Relaxed structures: P21 Te2O5(100) on R-3m CaGa2As2(10-14)

2 cells of Te2O5(100) on 2 of CaGa2As2(10-14), with [001] along [1-210]; the film is strained by +1.3% and +0.6% in the plane and −0.9% along its normal. The learned potential PET-MAD placed the film on the substrate, for up to three pairs of terminations. DFT then relaxed up to 6 Å on each side of the interface, with the rest of the substrate held and the rest of the film rigid, and the same atoms of each slab alone.

The interface (32 As, 16 Ca, 32 Ga, 80 O and 32 Te atoms), relaxed in r2SCAN+rVV10:
192
Lattice="7.9522 0 0 0 9.4823 0 0 0 57.6" pbc="T T F"
Ga 1.987 3.596 6.732
Ga 5.963 3.596 6.732
As 3.975 5.048 6.715
As 7.951 5.048 6.715
As 3.974 9.4 6.833
As 7.95 9.4 6.833
Ca 1.985 7.285 6.873
Ca 5.961 7.285 6.873
Ga 1.987 1.243 7.399
Ga 5.963 1.243 7.399
Ga 0.003 5.274 9.29
Ga 3.979 5.274 9.29
As 1.99 6.713 9.786
As 5.966 6.713 9.786
Ca 0 8.961 9.825
Ca 3.976 8.961 9.825
As 1.99 1.693 9.936
As 5.966 1.693 9.936
Ga 0.001 3.135 10.447
Ga 3.977 3.135 10.447
Ga 1.988 6.947 12.278
Ga 5.964 6.947 12.278
As 0 8.395 12.789
As 3.976 8.395 12.789
Ca 1.988 1.146 12.865
Ca 5.964 1.146 12.865
As 0 3.379 12.941
As 3.976 3.379 12.941
Ga 1.988 4.827 13.452
Ga 5.964 4.827 13.452
Ga 0 8.614 15.291
Ga 3.976 8.614 15.291
As 1.988 0.58 15.802
As 5.964 0.58 15.802
Ca 0 2.813 15.878
Ca 3.976 2.813 15.878
As 1.988 5.047 15.954
As 5.964 5.047 15.954
Ga 0 6.494 16.464
Ga 3.976 6.494 16.464
Ga 1.988 0.799 18.304
Ga 5.964 0.799 18.304
As 0 2.247 18.815
As 3.976 2.247 18.815
Ca 1.988 4.481 18.891
Ca 5.964 4.481 18.891
As 0 6.714 18.967
As 3.976 6.714 18.967
Ga 1.988 8.162 19.477
Ga 5.964 8.162 19.477
Ga 0 2.467 21.317
Ga 3.976 2.467 21.317
As 1.988 3.914 21.828
As 5.964 3.914 21.828
Ca 0 6.148 21.904
Ca 3.976 6.148 21.904
As 1.988 8.381 21.979
As 5.964 8.381 21.979
Ga 0 0.346 22.49
Ga 3.976 0.346 22.49
Ga 5.99 4.211 24.302
Ga 1.964 4.144 24.354
As 3.974 5.596 24.799
As 0.005 5.641 24.875
Ca 5.925 7.905 24.927
As 3.987 0.611 24.973
As 7.941 0.587 25.017
Ca 2.026 7.863 25.039
Ga 5.959 2.063 25.378
Ga 1.996 1.983 25.521
Ga 3.815 5.764 27.301
Ga 0.192 5.717 27.42
As 5.949 6.91 27.748
As 5.963 2.458 27.866
As 2.06 7.252 27.944
Ga 3.754 3.478 28.014
As 2.018 1.823 28.075
Ca 7.775 9.088 28.083
O 5.828 0.748 28.339
Ga 0.285 3.523 28.443
Ca 3.996 9.195 29.284
O 5.827 7.74 29.367
O 0.238 3.82 30.408
O 0.428 8.64 30.426
Te 6.731 0.071 30.936
Te 6.446 4.916 30.862
O 4.77 0.974 31.32
O 2.883 8.861 31.41
O 4.776 5.811 31.481
Te 1.704 7.393 31.505
Te 1.692 2.794 31.585
O 2.753 4.332 31.622
O 7.483 6.033 32.03
O 7.609 1.296 32.15
O 5.999 3.628 32.235
O 6.068 8.397 32.328
Te 3.989 0.468 32.98
O 0.649 3.47 33.05
O 0.676 8.126 32.994
O 2.782 1.903 33.093
Te 3.952 5.235 33.095
O 2.816 6.715 33.147
Te 7.01 2.508 33.596
Te 7.038 7.221 33.601
O 5.374 1.628 33.925
O 5.416 6.402 34.012
O 0.157 1.41 34.731
O 0.199 6.108 34.682
O 6.663 3.808 34.956
O 6.713 8.53 34.953
O 1.469 3.935 35.697
O 1.469 8.676 35.697
Te 7.848 0.118 36.125
Te 7.848 4.859 36.125
O 6.23 1.115 36.626
O 6.23 5.857 36.626
Te 3.021 2.984 36.734
Te 3.021 7.726 36.734
O 3.867 4.657 36.841
O 3.867 9.399 36.841
O 0.893 1.323 37.298
O 0.893 6.065 37.298
O 7.309 3.746 37.63
O 7.309 8.487 37.63
Te 5.281 0.636 38.202
O 4.281 2.259 38.168
Te 5.281 5.378 38.202
O 4.281 7 38.168
O 1.952 3.453 38.26
O 1.952 8.194 38.26
Te 0.39 2.505 38.784
Te 0.39 7.246 38.784
O 6.715 1.711 39.234
O 6.715 6.452 39.234
O 1.561 1.37 39.841
O 1.561 6.111 39.841
O 0.1 3.808 40.17
O 0.1 8.549 40.17
O 2.884 3.935 40.833
O 2.884 8.676 40.833
Te 1.311 0.118 41.26
Te 1.311 4.859 41.26
O 7.645 1.115 41.762
O 7.645 5.857 41.762
Te 4.436 2.984 41.869
Te 4.436 7.726 41.869
O 5.281 4.657 41.976
O 5.281 9.399 41.976
O 2.308 1.323 42.433
O 2.308 6.065 42.433
O 0.771 3.746 42.765
O 0.771 8.487 42.765
Te 6.696 0.636 43.338
O 5.696 2.259 43.304
Te 6.696 5.378 43.338
O 5.696 7 43.304
O 3.367 3.453 43.395
O 3.367 8.194 43.395
Te 1.805 2.505 43.919
Te 1.805 7.246 43.919
O 0.178 1.711 44.369
O 0.178 6.452 44.369
O 2.966 1.441 45.061
O 2.966 6.182 45.061
O 1.511 3.791 45.327
O 1.511 8.532 45.327
O 4.248 4.016 45.966
O 4.248 8.757 45.966
Te 2.665 0.132 46.437
Te 2.665 4.873 46.437
O 1.086 1.094 46.929
O 1.086 5.835 46.929
Te 5.782 2.999 46.973
O 6.724 4.628 46.986
Te 5.782 7.74 46.973
O 6.724 9.369 46.986
O 3.713 1.258 47.716
O 3.713 5.999 47.716
O 2.123 3.72 47.98
O 2.123 8.462 47.98
O 7.119 2.279 48.375
O 7.119 7.02 48.375
Te 0.053 0.624 48.503
Te 0.053 5.365 48.503
O 4.799 3.414 48.562
O 4.799 8.155 48.562
Te 3.119 2.51 49.098
Te 3.119 7.251 49.098
O 1.547 1.503 49.529
O 1.547 6.244 49.529
O 3.489 2.91 50.795
O 3.489 7.652 50.795

The strained slab of P21 Te2O5(100) alone (80 O and 32 Te atoms), relaxed in r2SCAN+rVV10:
112
Lattice="7.9522 0 0 0 9.4823 0 0 0 34.56" pbc="T T F"
O 6.218 0.595 6.533
O 6.216 5.332 6.532
O 0.162 3.907 7.82
O 0.162 8.648 7.82
Te 6.556 0.171 8.22
Te 6.555 4.912 8.219
O 4.869 1.039 8.74
O 4.869 5.78 8.741
Te 1.674 3.05 8.819
Te 1.674 7.791 8.819
O 2.514 4.718 8.976
O 2.515 9.459 8.975
O 7.541 1.387 9.332
O 7.541 6.128 9.332
O 5.982 3.664 9.611
O 5.981 8.406 9.611
Te 3.891 0.675 10.332
O 3.001 2.322 10.3
Te 3.89 5.417 10.333
O 3 7.063 10.3
O 0.651 3.464 10.403
O 0.651 8.205 10.403
Te 7.014 2.53 10.875
Te 7.014 7.272 10.875
O 5.443 1.663 11.324
O 5.443 6.404 11.324
O 0.203 1.406 11.962
O 0.203 6.147 11.961
O 6.707 3.811 12.269
O 6.707 8.552 12.269
O 1.492 3.974 12.959
O 1.492 8.716 12.959
Te 7.871 0.157 13.386
Te 7.871 4.898 13.386
O 6.253 1.155 13.888
O 6.253 5.896 13.888
Te 3.044 3.024 13.995
Te 3.044 7.765 13.995
O 3.889 4.697 14.102
O 3.889 9.438 14.102
O 0.916 1.363 14.559
O 0.916 6.104 14.559
O 7.331 3.785 14.891
O 7.331 8.526 14.891
O 4.304 2.299 15.43
O 4.304 7.04 15.43
Te 5.303 0.676 15.464
O 1.975 3.493 15.521
Te 5.303 5.417 15.464
O 1.975 8.234 15.521
Te 0.413 2.544 16.045
Te 0.413 7.285 16.045
O 6.738 1.75 16.495
O 6.738 6.492 16.495
O 1.583 1.41 17.103
O 1.583 6.151 17.103
O 0.122 3.847 17.431
O 0.122 8.588 17.431
O 2.907 3.974 18.094
O 2.907 8.716 18.094
Te 1.333 0.157 18.521
Te 1.333 4.898 18.521
O 7.668 1.155 19.023
O 7.668 5.896 19.023
Te 4.459 3.024 19.131
Te 4.459 7.765 19.131
O 5.304 4.697 19.237
O 5.304 9.438 19.237
O 2.331 1.363 19.695
O 2.331 6.104 19.695
O 0.794 3.785 20.026
O 0.794 8.526 20.026
Te 6.718 0.676 20.599
O 5.718 2.299 20.565
Te 6.718 5.417 20.599
O 5.718 7.04 20.565
O 3.389 3.493 20.656
O 3.389 8.234 20.656
Te 1.827 2.544 21.18
Te 1.827 7.285 21.18
O 0.2 1.75 21.63
O 0.2 6.492 21.63
O 2.989 1.48 22.322
O 2.989 6.221 22.322
O 1.533 3.83 22.588
O 1.533 8.571 22.588
O 4.271 4.056 23.227
O 4.271 8.797 23.227
Te 2.688 0.172 23.698
Te 2.688 4.913 23.698
O 1.108 1.134 24.19
Te 5.804 3.039 24.234
O 6.746 4.668 24.248
O 1.108 5.875 24.19
Te 5.804 7.78 24.234
O 6.746 9.409 24.248
O 3.735 1.297 24.978
O 3.735 6.038 24.978
O 2.145 3.76 25.241
O 2.145 8.501 25.241
O 7.141 2.318 25.636
O 7.141 7.059 25.636
Te 0.076 0.664 25.764
O 4.822 3.453 25.823
Te 0.076 5.405 25.764
O 4.822 8.194 25.823
Te 3.142 2.55 26.36
Te 3.142 7.291 26.36
O 1.57 1.542 26.79
O 1.57 6.284 26.79
O 3.511 2.95 28.056
O 3.511 7.691 28.056

The interface (32 As, 16 Ca, 32 Ga, 80 O and 32 Te atoms), relaxed in r2SCAN+rVV10:
192
Lattice="7.9522 0 0 0 9.4823 0 0 0 57.6" pbc="T T F"
Ga 1.987 3.596 6.776
Ga 5.963 3.596 6.776
As 3.975 5.048 6.759
As 7.951 5.048 6.759
Ca 1.985 7.285 6.917
Ca 5.961 7.285 6.917
As 3.974 9.4 6.877
As 7.95 9.4 6.877
Ga 1.987 1.243 7.443
Ga 5.963 1.243 7.443
Ga 0.003 5.274 9.334
Ga 3.979 5.274 9.334
As 1.99 6.713 9.83
As 5.966 6.713 9.83
Ca 0 8.961 9.869
Ca 3.976 8.961 9.869
As 1.99 1.693 9.98
As 5.966 1.693 9.98
Ga 0.001 3.135 10.491
Ga 3.977 3.135 10.491
Ga 1.988 6.947 12.322
Ga 5.964 6.947 12.322
As 0 8.395 12.833
As 3.976 8.395 12.833
Ca 1.988 1.146 12.909
Ca 5.964 1.146 12.909
As 0 3.379 12.985
As 3.976 3.379 12.985
Ga 1.988 4.827 13.496
Ga 5.964 4.827 13.496
Ga 0 8.614 15.335
Ga 3.976 8.614 15.335
As 1.988 0.58 15.846
As 5.964 0.58 15.846
Ca 0 2.813 15.922
Ca 3.976 2.813 15.922
As 1.988 5.047 15.998
As 5.964 5.047 15.998
Ga 0 6.494 16.508
Ga 3.976 6.494 16.508
Ga 1.988 0.799 18.348
Ga 5.964 0.799 18.348
As 0 2.247 18.859
As 3.976 2.247 18.859
Ca 1.988 4.481 18.935
Ca 5.964 4.481 18.935
As 0 6.714 19.011
As 3.976 6.714 19.011
Ga 1.988 8.162 19.521
Ga 5.964 8.162 19.521
Ga 0 2.467 21.361
Ga 3.976 2.467 21.361
As 1.988 3.914 21.872
As 5.964 3.914 21.872
Ca 0 6.148 21.947
Ca 3.976 6.148 21.947
As 1.988 8.381 22.023
As 5.964 8.381 22.023
Ga 0 0.346 22.534
Ga 3.976 0.346 22.534
Ga 1.958 4.133 24.389
Ga 5.981 4.141 24.378
As 3.97 5.567 24.842
As 7.932 5.608 24.937
Ca 5.945 7.901 24.887
As 0.042 0.573 25.026
As 3.978 0.6 25.013
Ca 2.02 7.842 25.077
Ga 5.997 1.969 25.499
Ga 2.018 2.011 25.629
Ga 3.775 5.792 27.324
Ga 0.071 5.888 27.494
As 5.813 7.133 27.7
As 6.034 2.231 27.896
As 2.01 7.302 28.01
As 2.024 2.209 28.107
Ca 7.758 9.282 28.202
Ga 4.095 3.59 28.4
Ga 0.026 3.609 28.522
O 5.626 8.407 28.963
Ca 3.634 9.481 29.523
O 4.606 3.916 30.155
O 7.822 3.919 30.42
O 0.107 9.025 30.517
Te 5.911 5.123 30.82
Te 6.423 0.486 31.027
O 4.449 1.302 31.413
O 4.45 6.239 31.594
O 2.547 9.2 31.57
Te 1.404 3.216 31.651
Te 1.328 7.716 31.735
O 2.284 4.852 31.802
O 7.291 1.69 32.216
O 7.201 6.487 32.197
O 5.761 8.806 32.413
O 5.708 4.085 32.474
Te 3.659 0.824 33.081
O 0.333 3.807 33.145
O 2.5 2.29 33.192
Te 3.652 5.639 33.212
O 0.368 8.582 33.159
O 2.488 7.112 33.322
Te 6.697 2.893 33.68
Te 6.722 7.577 33.664
O 5.104 1.984 34.013
O 5.067 6.828 34.13
O 7.796 1.778 34.81
O 7.822 6.489 34.817
O 6.394 8.889 35.047
O 6.351 4.15 35.078
O 1.145 4.299 35.774
O 1.145 9.04 35.774
Te 7.524 0.482 36.201
Te 7.524 5.223 36.201
O 5.906 1.48 36.703
O 5.906 6.221 36.703
Te 2.697 3.349 36.81
Te 2.697 8.09 36.81
O 3.542 0.281 36.917
O 3.542 5.022 36.917
O 0.569 1.688 37.374
O 0.569 6.429 37.374
O 6.984 4.11 37.706
O 6.984 8.851 37.706
O 3.957 2.623 38.245
O 3.957 7.365 38.245
Te 4.956 1.001 38.279
O 1.627 3.817 38.336
Te 4.956 5.742 38.279
O 1.627 8.559 38.336
Te 0.066 2.869 38.86
Te 0.066 7.61 38.86
O 6.391 2.075 39.31
O 6.391 6.816 39.31
O 1.236 1.735 39.918
O 1.236 6.476 39.918
O 7.727 4.172 40.246
O 7.727 8.913 40.246
O 2.559 4.299 40.909
O 2.559 9.04 40.909
Te 0.986 0.482 41.336
Te 0.986 5.223 41.336
O 7.32 1.48 41.838
O 7.32 6.221 41.838
Te 4.111 3.349 41.946
Te 4.111 8.09 41.946
O 4.957 0.281 42.052
O 4.957 5.022 42.052
O 1.983 1.688 42.509
O 1.983 6.429 42.509
O 0.447 4.11 42.841
O 0.447 8.851 42.841
Te 6.371 1.001 43.414
O 5.371 2.623 43.38
Te 6.371 5.742 43.414
O 5.371 7.365 43.38
O 3.042 3.817 43.471
O 3.042 8.559 43.471
Te 1.48 2.869 43.995
Te 1.48 7.61 43.995
O 7.806 2.075 44.446
O 7.806 6.816 44.446
O 2.647 1.779 45.1
O 2.647 6.521 45.1
O 1.201 4.132 45.435
O 1.201 8.873 45.435
O 3.958 4.385 45.985
O 3.958 9.126 45.985
Te 2.384 0.493 46.503
Te 2.384 5.234 46.503
O 0.827 1.481 47.004
Te 5.545 3.496 47
O 0.827 6.222 47.004
Te 5.545 8.237 47
O 6.402 0.427 47.061
O 6.402 5.168 47.061
O 3.468 1.657 47.7
O 3.468 6.398 47.7
O 1.914 4.136 48.115
O 1.914 8.877 48.115
O 6.919 2.823 48.394
O 6.919 7.564 48.394
Te 7.714 1.133 48.583
O 4.539 3.856 48.585
Te 7.714 5.874 48.583
O 4.539 8.597 48.585
Te 2.938 2.831 49.134
Te 2.938 7.572 49.134
O 1.276 1.981 49.595
O 1.276 6.723 49.595
O 3.587 2.707 50.79
O 3.587 7.448 50.79

The strained slab of P21 Te2O5(100) alone (80 O and 32 Te atoms), relaxed in r2SCAN+rVV10:
112
Lattice="7.9522 0 0 0 9.4823 0 0 0 34.56" pbc="T T F"
O 5.84 0.875 6.574
O 5.84 5.633 6.573
O 7.753 4.224 7.858
O 7.761 8.975 7.861
Te 6.193 0.485 8.264
Te 6.192 5.227 8.261
O 4.512 1.364 8.787
O 4.51 6.101 8.785
Te 1.317 3.378 8.857
Te 1.32 8.119 8.858
O 2.152 0.308 9.021
O 2.15 5.049 9.018
O 7.181 1.708 9.368
O 7.181 6.449 9.367
O 5.623 3.984 9.656
O 5.623 8.724 9.656
O 2.648 2.655 10.338
O 2.648 7.394 10.341
Te 3.53 1.004 10.376
O 0.293 3.783 10.441
Te 3.53 5.744 10.376
O 0.293 8.523 10.441
Te 6.66 2.846 10.916
Te 6.66 7.586 10.916
O 5.089 1.981 11.37
O 5.09 6.72 11.369
O 7.809 1.719 11.993
O 7.811 6.46 11.994
O 6.363 4.125 12.312
O 6.363 8.865 12.312
O 1.156 4.289 12.994
O 1.156 9.03 12.994
Te 7.535 0.472 13.421
Te 7.535 5.213 13.421
O 5.917 1.469 13.923
O 5.917 6.21 13.923
Te 2.708 3.338 14.03
Te 2.708 8.079 14.03
O 3.553 0.27 14.137
O 3.553 5.011 14.137
O 0.58 1.677 14.594
O 0.58 6.419 14.594
O 6.995 4.1 14.926
O 6.995 8.841 14.926
Te 4.967 0.99 15.499
O 3.967 2.613 15.465
Te 4.967 5.732 15.499
O 3.967 7.354 15.465
O 1.638 3.807 15.556
O 1.638 8.548 15.556
Te 0.076 2.858 16.08
Te 0.076 7.6 16.08
O 6.402 2.065 16.53
O 6.402 6.806 16.53
O 1.247 1.724 17.138
O 1.247 6.465 17.138
O 7.738 4.162 17.466
O 7.738 8.903 17.466
O 2.57 4.289 18.129
O 2.57 9.03 18.129
Te 0.997 0.472 18.556
Te 0.997 5.213 18.556
O 7.331 1.469 19.058
O 7.331 6.21 19.058
Te 4.122 3.338 19.166
Te 4.122 8.079 19.166
O 4.968 0.27 19.272
O 4.968 5.011 19.272
O 1.994 1.677 19.73
O 1.994 6.419 19.73
O 0.457 4.1 20.062
O 0.457 8.841 20.062
Te 6.382 0.99 20.634
O 5.382 2.613 20.6
Te 6.382 5.732 20.634
O 5.382 7.354 20.6
O 3.053 3.807 20.692
O 3.053 8.548 20.692
Te 1.491 2.858 21.215
Te 1.491 7.6 21.215
O 7.816 2.065 21.666
O 7.816 6.806 21.666
O 2.657 1.769 22.32
O 2.657 6.51 22.32
O 1.212 4.121 22.655
O 1.212 8.863 22.655
O 3.969 4.375 23.206
O 3.969 9.116 23.206
Te 2.395 0.482 23.723
Te 2.395 5.223 23.723
O 0.838 1.47 24.224
Te 5.556 3.485 24.22
O 0.838 6.211 24.224
Te 5.556 8.226 24.22
O 6.413 0.417 24.281
O 6.413 5.158 24.281
O 3.478 1.646 24.921
O 3.478 6.387 24.921
O 1.925 4.126 25.336
O 1.925 8.867 25.336
O 6.93 2.812 25.615
O 6.93 7.553 25.615
Te 7.725 1.123 25.803
O 4.55 3.846 25.805
Te 7.725 5.864 25.803
O 4.55 8.587 25.805
Te 2.949 2.82 26.354
Te 2.949 7.561 26.354
O 1.287 1.971 26.815
O 1.287 6.712 26.815
O 3.597 2.697 28.011
O 3.597 7.438 28.011
